Relaxed point defects in Sc6Nb2C7 (P4332)

Each is one defect in a periodic cell, named by the atoms that it adds and removes. Nearby atoms may have rearranged, and its site needn't be the most stable one. Unless it was free, the lattice is the bulk crystal's, which may come from another functional.

One interstitial H atom (C28HNb8Sc24), relaxed in r2SCAN with the lattice free:
61
Lattice="9.2471 -0.0046 -0.0046 -0.0046 9.2471 -0.0046 -0.0046 -0.0046 9.2471" pbc="T T T"
Sc 1.142 8.103 1.003
Sc 5.612 3.463 1.146
C 1.203 5.778 1.097
Nb 5.713 8.122 1.111
C 8.033 8.086 1.119
Sc 8.089 0.993 1.166
C 5.764 1.087 1.226
C 1.14 1.154 1.164
Sc 1.296 3.452 1.157
C 3.451 3.504 1.199
Nb 3.415 5.824 1.208
C 5.725 5.812 1.159
Sc 8.074 5.925 1.173
C 3.516 8.021 1.159
Sc 3.438 1.148 1.32
Nb 5.81 1.198 3.438
C 3.446 5.709 3.408
Sc 5.779 5.773 3.366
C 5.759 8.126 3.43
C 8.007 1.15 3.539
C 3.49 1.19 3.474
Sc 1.134 1.31 3.462
C 5.695 3.398 3.47
C 1.176 3.465 3.514
Nb 3.501 3.515 3.524
Sc 1.122 5.626 3.472
C 8.084 5.773 3.458
Sc 3.6 8.087 3.488
Sc 7.918 8.068 3.469
Sc 8.073 3.479 3.624
Sc 3.449 1.136 5.635
C 5.798 1.15 5.748
Nb 8.108 1.101 5.737
C 3.384 3.46 5.718
C 1.073 1.217 5.787
Nb 1.184 3.429 5.833
Sc 5.759 3.357 5.803
C 8.112 3.421 5.783
C 1.136 5.739 5.822
Sc 3.343 5.793 5.783
H 5.759 5.773 5.783
Sc 8.176 5.773 5.763
C 3.434 8.098 5.783
C 8.072 8.148 5.847
Sc 5.739 8.19 5.783
Sc 1.149 8.088 5.935
Sc 8.054 3.46 7.942
C 1.136 3.53 8.031
Nb 8.018 8.032 8.041
C 8.072 1.11 8.056
Sc 0.979 1.156 8.113
Sc 5.911 1.163 8.098
C 5.759 3.448 8.108
Sc 3.465 3.614 8.096
Nb 1.087 5.727 8.132
C 3.407 5.773 8.135
C 8.134 5.838 8.096
Sc 3.446 7.932 8.077
C 1.096 8.047 8.096
Sc 5.759 5.753 8.199
C 5.824 8.086 8.158
